Relaxed structures: Fm-3m NaBr(100) on F-43m TaRuSb(110)

3 cells of NaBr(100) on 2 of TaRuSb(110), with [011] along [1-10]; the film is strained by +4.2% and −1.7% in the plane and −0.3% along its normal. The learned potential PET-MAD placed the film on the substrate, for up to three pairs of terminations. DFT then relaxed up to 6 Å on each side of the interface, with the rest of the substrate held and the rest of the film rigid, and the same atoms of each slab alone.

The interface (21 Br, 21 Na, 22 Ru, 22 Sb and 22 Ta atoms), relaxed in r2SCAN+rVV10:
108
Lattice="4.342 0 0 0 12.2811 0 0 0 56" pbc="T T F"
Sb 0.003 2.966 6.67
Sb 0.003 9.106 6.67
Ru 2.176 4.646 6.982
Ta 0.002 6.138 6.982
Ru 2.176 10.786 6.982
Ta 0.002 12.279 6.982
Ru 0 1.496 9.023
Ta 2.173 3.086 8.953
Ru 0 7.636 9.023
Ta 2.173 9.227 8.953
Sb 2.171 0.018 9.077
Sb 2.171 6.159 9.077
Sb 0 3.068 11.165
Ru 2.171 4.607 11.2
Ta 0.002 6.13 11.211
Sb 0 9.208 11.165
Ru 2.171 10.748 11.2
Ta 0.002 12.27 11.211
Sb 2.171 0 13.35
Ru 0 1.535 13.35
Ta 2.171 3.07 13.35
Sb 2.171 6.141 13.35
Ru 0 7.676 13.35
Ta 2.171 9.211 13.35
Ta 0 0 15.521
Sb 0 3.07 15.521
Ru 2.171 4.605 15.521
Ta 0 6.141 15.521
Sb 0 9.211 15.521
Ru 2.171 10.746 15.521
Sb 2.171 0 17.692
Ru 0 1.535 17.692
Ta 2.171 3.07 17.692
Sb 2.171 6.141 17.692
Ru 0 7.676 17.692
Ta 2.171 9.211 17.692
Ta 0 0 19.863
Sb 0 3.07 19.863
Ru 2.171 4.605 19.863
Ta 0 6.141 19.863
Sb 0 9.211 19.863
Ru 2.171 10.746 19.863
Sb 2.171 0 22.034
Ru 0 1.535 22.034
Ta 2.171 3.07 22.034
Sb 2.171 6.141 22.034
Ru 0 7.676 22.034
Ta 2.171 9.211 22.034
Sb 0.004 3.074 24.202
Ru 2.175 4.613 24.2
Ta 0.007 6.146 24.197
Sb 0.005 9.212 24.212
Ru 2.175 10.746 24.205
Ta 0.003 12.275 24.195
Sb 2.176 0.04 26.332
Sb 2.188 6.179 26.335
Ru 0.007 1.51 26.353
Ta 2.177 3.113 26.398
Ru 0.018 7.66 26.376
Ta 2.184 9.258 26.442
Ru 2.218 4.642 28.437
Ta 0.026 6.085 28.437
Ru 2.201 10.792 28.427
Ta 0.002 12.259 28.483
Sb 0.039 2.943 28.601
Sb 0.039 9.051 28.708
Na 2.006 2.725 31.071
Br 3.477 5.459 31.068
Br 3.819 0.393 31.274
Na 1.456 7.378 31.449
Na 1.567 10.796 31.653
Br 3.668 9.056 32.156
Br 1.645 2.911 34.172
Na 3.804 0.841 34.494
Na 3.774 4.997 34.457
Br 1.585 6.927 34.638
Br 1.612 11.18 34.668
Na 3.785 9.037 34.807
Br 3.785 0.868 37.542
Na 1.614 2.915 37.542
Br 3.785 4.961 37.542
Na 1.614 7.008 37.542
Br 3.785 9.055 37.542
Na 1.614 11.102 37.542
Na 3.785 0.868 40.478
Br 1.614 2.915 40.478
Na 3.785 4.961 40.478
Br 1.614 7.008 40.478
Na 3.785 9.055 40.478
Br 1.614 11.102 40.478
Br 3.785 0.868 43.414
Na 1.614 2.915 43.414
Br 3.785 4.961 43.414
Na 1.614 7.008 43.414
Br 3.785 9.055 43.414
Na 1.614 11.102 43.414
Br 1.614 2.911 46.333
Br 1.614 7.005 46.333
Br 1.614 11.098 46.333
Na 3.796 0.87 46.373
Na 3.796 4.964 46.373
Na 3.796 9.058 46.373
Na 1.617 2.912 49.22
Na 1.617 7.005 49.22
Na 1.617 11.099 49.22
Br 3.787 0.862 49.346
Br 3.787 4.956 49.346
Br 3.787 9.05 49.346

The strained slab of Fm-3m NaBr(100) alone (21 Br and 21 Na atoms), relaxed in r2SCAN+rVV10:
42
Lattice="4.342 0 0 0 12.2811 0 0 0 32" pbc="T T F"
Br 3.83 0.853 7.14
Br 3.832 4.949 7.137
Br 3.828 9.042 7.132
Na 1.663 2.903 7.265
Na 1.669 6.997 7.262
Na 1.657 11.088 7.26
Na 3.83 0.855 10.1
Br 1.658 2.9 10.144
Na 3.836 4.95 10.104
Br 1.656 6.993 10.143
Na 3.828 9.044 10.096
Br 1.654 11.086 10.141
Br 3.828 0.855 13.065
Na 1.657 2.902 13.065
Br 3.828 4.948 13.065
Na 1.657 6.995 13.065
Br 3.828 9.042 13.065
Na 1.657 11.089 13.065
Na 3.828 0.855 16.001
Br 1.657 2.902 16.001
Na 3.828 4.948 16.001
Br 1.657 6.995 16.001
Na 3.828 9.042 16.001
Br 1.657 11.089 16.001
Br 3.828 0.855 18.937
Na 1.657 2.902 18.937
Br 3.828 4.948 18.937
Na 1.657 6.995 18.937
Br 3.828 9.042 18.937
Na 1.657 11.089 18.937
Na 3.838 0.857 21.895
Br 1.657 2.898 21.856
Na 3.838 4.951 21.895
Br 1.657 6.992 21.856
Na 3.838 9.045 21.895
Br 1.657 11.085 21.856
Na 1.66 2.899 24.742
Na 1.66 6.992 24.742
Na 1.66 11.086 24.742
Br 3.83 0.849 24.868
Br 3.83 4.943 24.868
Br 3.83 9.037 24.868
